Relaxed structures: amorphous Al79Nb13Ta8 oxide

A learned potential made each cell by melting and quenching, and DFT then relaxed it at 0 K.

A cell of the glass, with its volume free (Al30Nb5O65Ta3), relaxed in r2SCAN+rVV10:
103
Lattice="10.6952 0 0 0 10.6952 0 0 0 10.6952" pbc="T T T"
O 10.18 5.399 0.134
Nb 9.385 3.637 0.187
O 5.797 9.244 0.173
O 8.585 1.725 0.304
O 5.135 3.736 0.431
O 2.138 3.989 0.568
O 0.986 7.631 0.614
O 5.8 1.211 0.734
O 10.471 10.316 0.908
Nb 5.174 7.288 1.042
O 3.536 8.067 0.991
Al 3.704 4.37 1.216
Al 6.634 4.44 1.174
Al 1.42 10.442 1.454
O 7.931 10.112 1.626
Ta 5.881 10.385 1.749
O 8.239 3.876 1.822
O 6.894 6.152 1.82
O 10.475 2.932 1.862
O 4.356 5.815 1.863
Al 1.567 3.052 2.088
O 1.984 1.267 2.179
O 9.38 7.391 2.443
Nb 0.486 7.439 2.547
O 6.127 8.399 2.493
O 4.243 10.489 2.626
O 3.23 3.6 2.749
O 1.545 9.137 2.686
O 6.107 3.837 3.052
O 0.967 5.779 3.245
Al 8.386 10.356 3.332
Al 3.17 0.908 3.448
Ta 7.402 7.199 3.38
Al 10.164 2.197 3.476
Al 7.791 3.979 3.468
O 6.713 0.263 3.623
O 9.814 0.522 3.641
O 0.989 3.035 3.95
Al 4.581 3.64 3.868
O 8.227 5.507 4.206
O 8.332 8.808 4.216
O 4.439 1.902 4.253
O 3.292 7.575 4.282
O 8.702 2.797 4.377
Al 1.046 4.661 4.619
O 0.378 8.168 4.607
Al 2.105 8.83 4.555
O 6.152 7.025 4.739
O 2.424 10.661 4.722
Al 5.655 0.783 4.922
O 4.53 4.862 5.15
Al 4.467 6.691 5.139
Al 9.566 8.426 5.466
O 10.415 4.658 5.809
Al 8.792 5.321 5.929
O 2.159 4.91 5.994
O 6.71 1.56 6.109
Al 8.217 2.448 6.05
O 4.745 0.11 6.288
O 8.941 7.004 6.281
O 2.439 8.861 6.403
Al 2.968 10.571 6.41
O 7.825 4.033 6.652
O 9.018 9.282 6.901
O 9.294 1.496 7.001
O 4.203 2.679 6.99
O 4.271 6.796 7.033
Nb 3.903 4.452 7.107
Al 0.911 4.571 7.232
Al 5.486 1.505 7.477
Al 3.068 7.956 7.726
Al 8.861 -0.001 7.835
O 2.301 0.478 7.838
O 1.019 2.945 7.826
Al 8.247 7.698 7.835
O 5.484 4.83 8.044
O 6.499 8.269 8.054
O 0.104 5.767 8.194
O 7.589 6.046 8.222
Al 5.861 6.579 8.306
Al 10.312 2.139 8.492
Al 7.37 4.161 8.519
O 2.64 4.621 8.533
O 6.327 2.563 8.702
O 5.007 0.483 8.923
O 9.067 3.386 8.891
O 1.83 7.562 8.98
O 3.904 8.936 8.965
O 10.053 0.411 9.065
Al 5.825 9.555 9.111
O 7.605 10.368 9.084
Al 3.181 0.384 9.285
O 9.348 7.956 9.282
Al 1.96 3.227 9.577
Ta 0.053 6.818 9.698
O 3.373 2.102 9.835
O 5.366 6.672 10.015
Al 5.213 2.243 10.097
O 0.329 2.644 10.131
O 7.534 4.386 10.337
Al 2.582 8.493 10.325
O 2.324 10.226 10.629
Nb 8.933 0.024 10.685

A cell of the glass, with its volume free (Al30Nb5O65Ta3), relaxed in r2SCAN+rVV10:
103
Lattice="10.4641 0 0 0 10.4641 0 0 0 10.4641" pbc="T T T"
O 4.375 1.73 0.073
O 6.835 1.979 0.081
O 5.481 8.865 0.137
Al 6.149 4.622 0.254
O 9.657 5.99 0.385
Al 3.511 5.905 0.499
O 5.273 6.128 0.528
Al 1.187 9.792 0.76
O 9.543 1.575 0.874
O 2.931 9.56 1.217
Al 5.595 1.902 1.438
O 7.414 7.415 1.436
O 0.26 8.2 1.357
O 5.035 3.669 1.621
O 7.407 4.64 1.592
O 2.409 2.862 1.744
Al 8.493 6.025 1.698
Nb 0.471 2.264 1.887
O 0.699 0.216 2.189
O 10.064 3.855 2.296
O 3.107 5.68 2.253
O 5.374 0.355 2.351
Al 3.994 9.699 2.623
O 4.568 7.974 2.692
Al 6.319 7.703 2.832
O 6.696 2.354 2.891
Al 0.148 7.705 3.045
Ta 3.527 3.813 3.082
O 9.596 6.235 3.13
Al 6.666 4.202 3.184
Al 3.325 6.942 3.524
Al 10.251 0.136 3.683
O 6.669 6.233 3.692
O 8.55 0.669 3.771
O 0.316 1.961 3.798
Al 9.644 4.568 3.812
O 1.775 7.813 3.812
O 6.862 9.11 3.806
Nb 6.712 0.69 3.877
O 3.432 2.22 3.981
O 9.668 8.892 3.95
O 5.142 4.284 4.112
O 3.458 9.891 4.224
O 7.995 4.35 4.467
O 2.705 4.753 4.623
Al 8.229 9.035 5.044
Al 2.122 9.205 5.029
O 4.171 6.729 5.117
O 0.881 10.437 5.105
O 5.51 1.293 5.223
O 10.448 4.167 5.26
Al 7.334 5.889 5.318
Al 0.64 1.673 5.629
Al 3.679 2.092 5.725
Al 4.435 4.942 5.665
O 8.188 7.399 5.689
O 0.717 6.406 6.031
O 7.468 10.432 5.976
O 1.964 2.712 6.11
Al 1.539 4.609 6.11
O 9.489 1.929 6.297
O 5.274 8.876 6.433
O 6.02 5.497 6.497
Al 5.454 0.126 6.597
O 4.447 3.415 6.606
Al 9.29 3.702 6.591
O 2.526 8.45 6.59
O 3.701 0.685 6.83
Ta 4.106 7.541 6.902
O 8.535 5.384 6.966
Ta 9.776 6.997 6.988
O 9.704 8.896 7.031
Al 7.914 1.359 7.12
O 7.641 3.141 7.242
O 3.183 5.437 7.163
O 0.867 0.562 7.578
O 0.338 4.229 7.697
O 6.181 1.007 7.947
Al 6.91 4.649 7.869
Al 3.816 4.086 8.237
Al 10.025 10.073 8.29
Nb 2.494 0.665 8.426
O 5.166 7.279 8.517
O 8.751 0.789 8.648
O 3.019 2.517 8.608
O 0.007 6.684 8.739
O 3.405 9.603 8.898
O 5.558 3.773 8.978
Al 5.579 1.972 9.257
O 7.141 5.56 9.419
O 8.847 3.546 9.527
Nb 10.302 4.632 9.52
O 8.272 8.095 9.518
O 0.278 9.324 9.696
Nb 6.533 7.478 9.931
Al 8.508 1.877 10.03
O 3.272 4.474 9.972
Al 9.977 7.721 10.208
O 1.775 1.01 10.264
O 2.791 7.274 10.273
Al 3.736 8.702 10.345
Al 2.744 2.716 10.42
O 0.933 3.488 10.413

A cell of the glass, with its volume free (Al30Nb5O65Ta3), relaxed in r2SCAN+rVV10:
103
Lattice="10.7151 0 0 0 10.7151 0 0 0 10.7151" pbc="T T T"
O 2.352 0.414 0.146
Al 7.672 3.507 0.09
Al 9.444 8.843 0.055
O 4.15 5.567 0.356
O 6.588 4.783 0.47
O 4.194 9.25 0.502
Ta 6.026 9.7 0.569
Al 10.131 2.223 0.672
Al 4.257 7.337 0.671
O 6.085 7.627 0.904
O 2.775 2.817 1.116
Nb 4.426 3.934 1.103
O 8.336 2.445 1.35
O 10.65 0.698 1.52
Al 6.753 6.102 1.615
O 5.685 2.627 1.668
O 1.83 9.188 1.664
Al 1.614 0.221 1.763
O 9.61 8.839 1.802
O 0.22 3.349 1.945
O 6.218 0.046 2.025
O 3.558 7.251 2.262
O 8.311 6.233 2.431
Al 9.731 10.441 2.691
O 3.174 4.449 2.817
O 5.545 5.399 2.797
Ta 7.012 1.849 2.877
Nb 1.75 3.103 2.868
Al 9.684 7.391 2.918
O 2.293 1.192 3.063
Al 2.363 8.234 3.163
O 8.381 0.64 3.289
Al 3.895 5.982 3.533
O 7.474 3.721 3.619
O 10.333 5.822 3.726
O 0.602 7.997 3.676
Al 8.771 5.007 3.924
O 0.312 10.489 3.92
O 3.193 9.628 4.045
O 5.76 8.181 4.11
O 8.833 8.393 4.151
O 5.712 1.83 4.309
O 2.582 6.839 4.393
Al 6.194 4.703 4.48
Al 2.008 0.183 4.624
O 1.088 2.852 4.589
Al 7.305 7.845 4.779
O 7.457 6.039 4.903
Al 0.896 6.5 4.858
Al 4.682 9.226 4.947
O 4.595 5.233 5.048
O 9.329 4.012 5.386
Nb 10.444 9.065 5.373
Al 6.067 1.243 5.92
Al 0.265 3.688 5.868
O 1.189 5.155 5.925
O 2.733 1.077 6.001
O 7.75 1.647 5.964
O 1.362 9.81 6.044
O 5.827 10.216 5.993
O 10.672 7.421 6.129
O 9.111 10.019 6.15
O 6.623 4.252 6.301
O 3.96 8.486 6.373
Al 8.115 3.317 6.474
O 7.284 7.911 6.576
Al 4.23 5.297 6.751
Al 7.045 6.082 6.838
Al 8.984 0.797 7.069
Al 3.411 2.209 7.138
O 3.297 3.92 7.26
Al 1.766 0.156 7.445
O 5.152 1.828 7.384
Al 6.714 9.388 7.377
O 2.937 6.307 7.537
O 0.737 3.383 7.551
Al 1.713 4.949 7.615
O 5.417 6.292 7.574
O 0.074 0.72 7.691
O 9.082 2.55 7.701
O 8.434 5.548 7.79
Nb 3.971 7.888 8.053
O 7.702 10.702 8.092
O 2.61 1.441 8.485
O 2.612 9.544 8.459
O 5.577 8.755 8.615
Al 10.559 2.227 8.674
O 0.632 5.716 8.841
Al 5.431 1.936 9.168
Nb 9.572 5.717 9.251
O 7.044 2.462 9.543
Al 7.802 0.738 9.705
O 9.414 1.379 9.942
O 5.845 0.395 9.989
O 4.213 2.891 9.982
O 3.081 7.556 9.964
O 0.797 2.586 10.148
O 0.333 9.113 10.078
Al 2.505 2.086 10.171
O 9.075 7.221 10.203
O 9.236 4.212 10.295
Ta 2.166 9.236 10.346
O 7.963 9.834 10.622

A cell of the glass, with its volume free (Al30Nb5O65Ta3), relaxed in r2SCAN+rVV10:
103
Lattice="10.7795 0 0 0 10.7795 0 0 0 10.7795" pbc="T T T"
O 1.79 3.031 0.233
O 8.508 2.971 0.575
Nb 10.328 3.214 0.607
Al 6.725 0.462 0.652
Al 3.474 5.91 0.946
Nb 3.345 2.606 1.087
O 0.434 8.683 1.125
Al 4.454 8.778 1.143
O 10.43 1.107 1.246
O 5.821 9.845 1.307
O 4.062 4.322 1.415
Al 8.693 6.481 1.38
O 4.801 7.04 1.439
O 7.444 5.152 1.512
O 6.127 1.923 1.578
O 1.975 6.251 1.625
Al 1.713 10.057 1.564
O 8.113 10.677 1.597
O 2.8 0.858 1.933
O 7.475 7.656 1.923
Al 7.443 3.255 1.982
Al 6.258 6.354 2.092
Al 0.752 7.266 2.176
O 3.035 8.974 2.191
O 10.728 3.829 2.293
O 10.026 6.368 2.518
Al 7.237 9.323 2.538
Nb 9.593 0.333 2.955
O 8.549 2.071 3.056
O 0.848 10.649 3.105
Al 5.456 2.102 3.293
O 6.317 3.578 3.407
O 8.802 9.554 3.55
O 3.712 2.446 3.621
Al 10.201 4.864 3.646
Al 2.385 0.778 3.699
O 6.043 6.129 3.794
O 1.209 7.996 3.754
O 5.868 8.985 3.763
Al 2.89 8.572 3.925
O 8.526 4.512 4.083
O 6.011 0.863 4.265
O 3.371 10.217 4.441
Al 6.868 4.782 4.55
Al 8.978 2.724 4.659
O 3.932 7.399 4.844
Al 5.778 7.547 4.792
Al 5.142 10.302 4.752
O 9.798 0.973 4.858
O 10.57 3.413 4.949
O 0.162 5.773 4.938
O 1.789 1.675 5.083
Al 3.016 2.957 5.24
Al 0.315 7.454 5.173
O 2.472 4.639 5.666
O 7.149 7.571 5.765
Al 3.029 6.361 6.033
O 8.026 2.754 6.102
Al 0.628 4.41 6.146
O 6.295 4.715 6.191
O 1.703 7.485 6.26
O 10.078 8.306 6.273
Nb 0.171 1.159 6.406
O 5.348 9.829 6.4
O 4.045 2.389 6.525
Al 8.4 8.101 6.77
O 0.867 10.323 6.871
O 0.838 2.85 7.221
Ta 7.056 3.548 7.467
Al 0.988 8.585 7.48
O 9.547 1.037 7.644
O 0.128 5.333 7.565
O 3.834 6.405 7.569
O 7.913 9.623 7.618
O 6.26 1.79 7.914
O 8.443 6.969 8.083
Ta 6.005 9.9 8.118
Nb 4.349 2.147 8.337
O 2.575 8.922 8.272
O 8.396 4.37 8.513
O 2.493 1.216 8.646
O 5.366 3.983 8.593
O 2.908 3.71 8.666
Al 3.983 5.063 8.691
O 5.493 8.271 8.698
Al 8.659 10.774 8.717
Ta 9.691 5.858 8.843
O 4.571 0.149 8.86
Al 1.495 2.679 8.9
O 0.235 7.706 8.873
Al 3.768 7.746 8.987
Al 2.915 10.316 9.356
O 7.175 0.129 9.712
O 10.776 2.079 9.673
O 9.849 10.049 9.809
O 3.658 6.199 9.989
Al 10.382 8.417 10.339
Al 0.1 0.539 10.449
O 4.311 2.105 10.441
O 10.423 4.771 10.362
O 3.689 8.954 10.394
O 9.286 7.069 10.632
O 1.64 10.547 10.613

A cell of the glass, with its volume free (Al30Nb5O65Ta3), relaxed in r2SCAN+rVV10:
103
Lattice="10.6514 0 0 0 10.6514 0 0 0 10.6514" pbc="T T T"
O 6.901 6.858 0.103
Al 8.053 0.318 0.155
Al 0.349 1.935 0.174
O 0.484 9.076 0.195
Al 10.399 5.204 0.273
O 8.292 9.176 0.254
O 7.152 3.678 0.45
O 10 7.007 0.548
Nb 5.562 2.744 0.7
O 4.817 0.825 0.834
O 3.149 7.169 0.956
O 1.824 1.098 1.218
O 7.87 1.094 1.675
Ta 7.985 7.669 1.727
Nb 3.149 10.46 1.7
O 4.706 3.845 1.837
Al 0.386 8.111 1.797
O 10.537 2.133 1.96
O 10.322 4.777 2.063
O 7.894 5.85 2.153
O 1.848 9.135 2.32
O 9.503 8.366 2.62
Al 1.544 2.066 2.713
O 2.253 3.692 2.736
O 1.266 6.705 2.738
Al 9.045 1.743 2.767
Ta 3.121 7.41 2.803
O 4.289 9.084 2.82
O 6.732 8.255 2.891
O 3.519 1.156 3.08
Al 1.067 4.958 3.137
Al 8.897 4.901 3.161
Al 3.975 4.021 3.45
O 8.344 3.234 3.491
O 3.841 5.835 3.513
O 5.446 2.815 3.927
Al 5.682 9.102 3.927
O 6.368 0.11 4.026
Al 4.952 1.177 4.116
O 9.405 0.784 4.269
O 1.325 1.541 4.378
Al 7.006 3.118 4.647
O 9.34 5.798 4.595
O 2.625 8.055 4.677
O 0.747 4.466 4.8
Al 7.9 0.278 5.054
O 3.32 3.652 5.189
O 6.824 4.654 5.272
Al 2.653 2.042 5.482
Al 0.235 0.742 5.563
O 4.067 0.943 5.62
O 6.996 7.181 5.606
O 5.22 9.022 5.604
O 7.351 1.802 5.785
O 8.186 9.379 5.837
O 0.613 9.614 5.8
Ta 10.45 5.528 6.087
Nb 1.898 8.132 6.315
Al 3.2 4.909 6.447
O 1.923 6.136 6.373
O 10.486 7.428 6.536
Al 6.688 8.681 6.601
Al 9.729 9.063 6.618
Nb 6.804 5.774 6.731
O 1.648 1.569 6.806
Al 4.509 10.309 6.799
O 9.717 0.521 6.934
O 4.822 5.451 6.87
O 8.748 5.134 7.084
O 3.149 9.196 7.098
O 6.282 10.456 7.265
O 5.57 2.893 7.594
O 0.284 4.282 7.693
Nb 6.852 1.703 7.798
O 6.612 7.559 7.958
O 2.989 4.174 8.06
O 8.362 2.642 8.289
O 4.051 0.604 8.394
Al 2.363 1.134 8.361
Al 9.348 4.084 8.534
O 9.594 9.082 8.452
Al 10.178 0.151 8.564
Al 4.782 4.542 8.56
O 6.551 5.045 8.716
O 1.24 10.461 8.684
O 1.984 7.661 8.917
Al 1.474 3.923 9.022
O 4.397 6.159 9.453
Al 5.748 7.401 9.499
O 1.725 2.226 9.559
O 6.684 0.894 9.71
O 9.005 5.34 9.745
Al 1.818 9.173 9.71
O 4.687 3.302 9.897
O 5.404 9.007 9.858
Al 4.928 10.614 9.871
Al 2.77 6.509 9.999
O 9.688 0.83 10.105
O 10.439 3.503 10.127
Al 9.675 8.398 10.088
O 1.501 5.279 10.24
Al 7.356 5.219 10.287
O 3.169 9.918 10.536

A cell of the glass, with its volume free (Al30Nb5O65Ta3), relaxed in r2SCAN+rVV10:
103
Lattice="10.6248 0 0 0 10.6248 0 0 0 10.6248" pbc="T T T"
O 5.549 4.482 0.119
O 7.348 9.453 0.117
Al 4.354 3.088 0.33
Nb 8.598 7.686 0.303
Al 5.912 0.041 0.645
O 0.314 3.148 0.615
O 9.822 9.293 0.555
Al 8.727 0.102 0.751
Al 2.442 6.603 0.794
O 5.369 1.767 0.921
Al 5.266 7.712 0.948
Al 6.98 5.047 1.061
O 1.805 8.255 1.058
O 6.896 7.05 1.32
O 7.858 3.377 1.415
O 4.019 6.661 1.4
O 5.033 9.376 1.511
Al 9.553 2.966 1.625
Al 1.871 3.596 1.555
O 1.479 5.378 1.665
O 7.312 0.569 1.785
O 9.314 6.407 1.804
O 9.789 1.189 1.943
Al 6.706 2.178 2.04
O 3.667 3.567 2.038
O 1.189 10.173 2.654
O 6.692 5.209 2.837
Al 1.828 8.585 2.804
O 1.801 2.245 2.945
O 8.414 8.559 2.9
O 10.287 3.872 2.994
Nb 10.551 5.879 3.025
O 4.412 0.592 3.106
Al 4.803 9.493 3.322
Nb 0.37 0.96 3.42
Nb 3.943 2.282 3.529
O 5.895 2.771 3.483
Ta 7.325 7.014 3.567
O 0.845 7.384 3.569
O 5.826 8.059 3.606
O 3.246 8.794 3.769
O 9.153 5.831 4.343
O 9.411 2.03 4.354
Al 6.09 4.39 4.371
Al 8.681 9.374 4.407
O 1.4 4.64 4.594
O 10.185 10.237 4.672
Al 10.581 3.361 4.771
O 4.322 4.283 4.835
O 6.72 5.954 5.104
O 3.418 1.847 5.208
O 7.796 0.057 5.263
O 3.22 6.771 5.435
O 8.192 8.02 5.382
O 4.988 9.763 5.359
O 0.806 1.796 5.498
O 7.207 3.665 5.621
Al 9.401 0.914 5.791
Nb 2.806 4.986 5.75
Al 8.308 5.13 5.781
Ta 3.452 8.633 5.83
O 1.804 9.388 6.147
O 9.92 4.16 6.206
Al 6.401 10.357 6.258
Al 2.3 1.782 6.539
Al 7.128 2.637 7.022
O 2.189 3.519 6.964
O 5.959 1.275 7.09
O 8.665 1.893 7.128
O 1.484 5.769 7.236
Al 8.277 7.815 7.182
O 10.131 0.043 7.346
O 8.155 6.036 7.294
O 10.166 7.846 7.37
O 6.927 9.141 7.441
Al 0.565 9.331 7.37
Al 0.519 4.07 7.539
O 3.897 8.165 7.56
O 3.098 0.848 7.747
O 4.638 5.432 8.076
Al 4.678 1.122 8.408
O 7.182 3.822 8.385
Al 9.635 1.326 8.476
O 0.387 2.486 8.5
O 10.218 5.062 8.708
Ta 0.685 6.801 8.672
Al 8.429 5.098 8.758
Al 4.102 6.921 8.775
O 1.198 8.772 8.935
Al 5.543 4.26 8.96
O 4.757 2.711 9.134
O 8.081 7.859 9.102
Al 6.504 9.024 9.169
O 5.468 10.536 9.481
O 2.482 6.556 9.613
O 5.322 7.763 9.773
O 8.869 1.122 9.976
Al 1.205 2.135 10.057
O 10.323 7.03 10.247
O 1.213 0.463 10.369
O 8.033 5.601 10.356
O 2.619 3.041 10.57
Al 0.928 9.427 10.613
